Relaxed structures: Pt(001) on TiO2(100) (rutile structure)

The metal film is strained to fit the substrate, and the learned potential PET-MAD placed it. DFT then relaxed the substrate's upper half and the film's two nearest planes, with the rest of the film rigid.

The substrate's slab alone (48 O and 24 Ti atoms), relaxed in r2SCAN+rVV10:
72
Lattice="0 8.8555 0 -9.1667 0 0 0 0 27.4296" pbc="T T F"
O -7.551 0 5.5
O -2.967 0 5.5
O -7.551 2.952 5.5
O -2.967 2.952 5.5
O -7.551 5.904 5.5
O -2.967 5.904 5.5
Ti -7.053 1.476 6.474
Ti -2.47 1.476 6.474
Ti -7.053 4.428 6.474
Ti -2.47 4.428 6.474
Ti -7.053 7.38 6.474
Ti -2.47 7.38 6.474
O -5.864 -0.001 7.274
O -1.281 -0.001 7.274
O -5.864 2.951 7.274
O -1.281 2.951 7.274
O -5.864 5.903 7.274
O -1.281 5.903 7.274
O -8.244 1.476 7.854
O -3.66 1.476 7.854
O -8.244 4.428 7.854
O -3.66 4.428 7.854
O -8.244 7.38 7.854
O -3.66 7.38 7.854
Ti -4.718 0.001 8.718
Ti -0.134 0.001 8.718
Ti -4.718 2.953 8.718
Ti -0.134 2.953 8.718
Ti -4.718 5.904 8.718
Ti -0.134 5.904 8.718
O -5.48 1.476 9.639
O -0.897 1.476 9.639
O -5.48 4.428 9.639
O -0.897 4.428 9.639
O -5.48 7.38 9.639
O -0.897 7.38 9.639
O -7.781 0 10.172
O -3.198 0 10.172
O -7.781 2.952 10.172
O -3.198 2.952 10.172
O -7.781 5.904 10.172
O -3.198 5.904 10.172
Ti -7.004 1.476 11.079
Ti -2.421 1.476 11.079
Ti -7.004 4.427 11.079
Ti -2.421 4.427 11.079
Ti -7.004 7.379 11.079
Ti -2.421 7.379 11.079
O -5.937 0 11.932
O -1.354 0 11.932
O -5.937 2.952 11.932
O -1.354 2.952 11.932
O -5.937 5.904 11.932
O -1.354 5.904 11.932
O -8.14 1.476 12.531
O -3.557 1.476 12.531
O -8.14 4.428 12.531
O -3.557 4.428 12.531
O -8.14 7.38 12.531
O -3.557 7.38 12.531
Ti -4.754 0 13.32
Ti -0.171 0 13.32
Ti -4.754 2.952 13.32
Ti -0.171 2.952 13.32
Ti -4.754 5.904 13.32
Ti -0.171 5.904 13.32
O -5.258 1.476 14.29
O -0.674 1.476 14.29
O -5.258 4.428 14.29
O -0.674 4.428 14.29
O -5.258 7.38 14.29
O -0.674 7.38 14.29

The strained film alone (40 Pt atoms), relaxed in r2SCAN+rVV10:
40
Lattice="0 8.8555 0 -9.1667 0 0 0 0 27.4296" pbc="T T F"
Pt -4.737 0.359 16.802
Pt -1.987 1.245 16.802
Pt -8.404 2.13 16.802
Pt -5.654 3.016 16.802
Pt -2.904 3.901 16.802
Pt -0.154 4.787 16.802
Pt -6.571 5.673 16.802
Pt -3.821 6.558 16.802
Pt -1.071 7.444 16.802
Pt -7.487 8.329 16.802
Pt -0.153 0.36 18.627
Pt -6.57 1.246 18.626
Pt -3.82 2.132 18.626
Pt -1.07 3.017 18.627
Pt -7.487 3.903 18.626
Pt -4.737 4.788 18.626
Pt -1.987 5.674 18.627
Pt -8.403 6.559 18.627
Pt -5.653 7.445 18.627
Pt -2.903 8.33 18.627
Pt -4.735 0.363 20.466
Pt -1.985 1.248 20.466
Pt -8.402 2.134 20.466
Pt -5.652 3.019 20.466
Pt -2.901 3.905 20.466
Pt -0.151 4.79 20.466
Pt -6.568 5.676 20.466
Pt -3.818 6.562 20.466
Pt -1.068 7.447 20.466
Pt -7.485 8.333 20.466
Pt -0.151 0.363 22.429
Pt -6.568 1.248 22.429
Pt -3.818 2.134 22.429
Pt -1.068 3.019 22.429
Pt -7.485 3.905 22.429
Pt -4.735 4.791 22.429
Pt -1.985 5.676 22.429
Pt -8.402 6.562 22.429
Pt -5.652 7.447 22.429
Pt -2.901 8.333 22.429
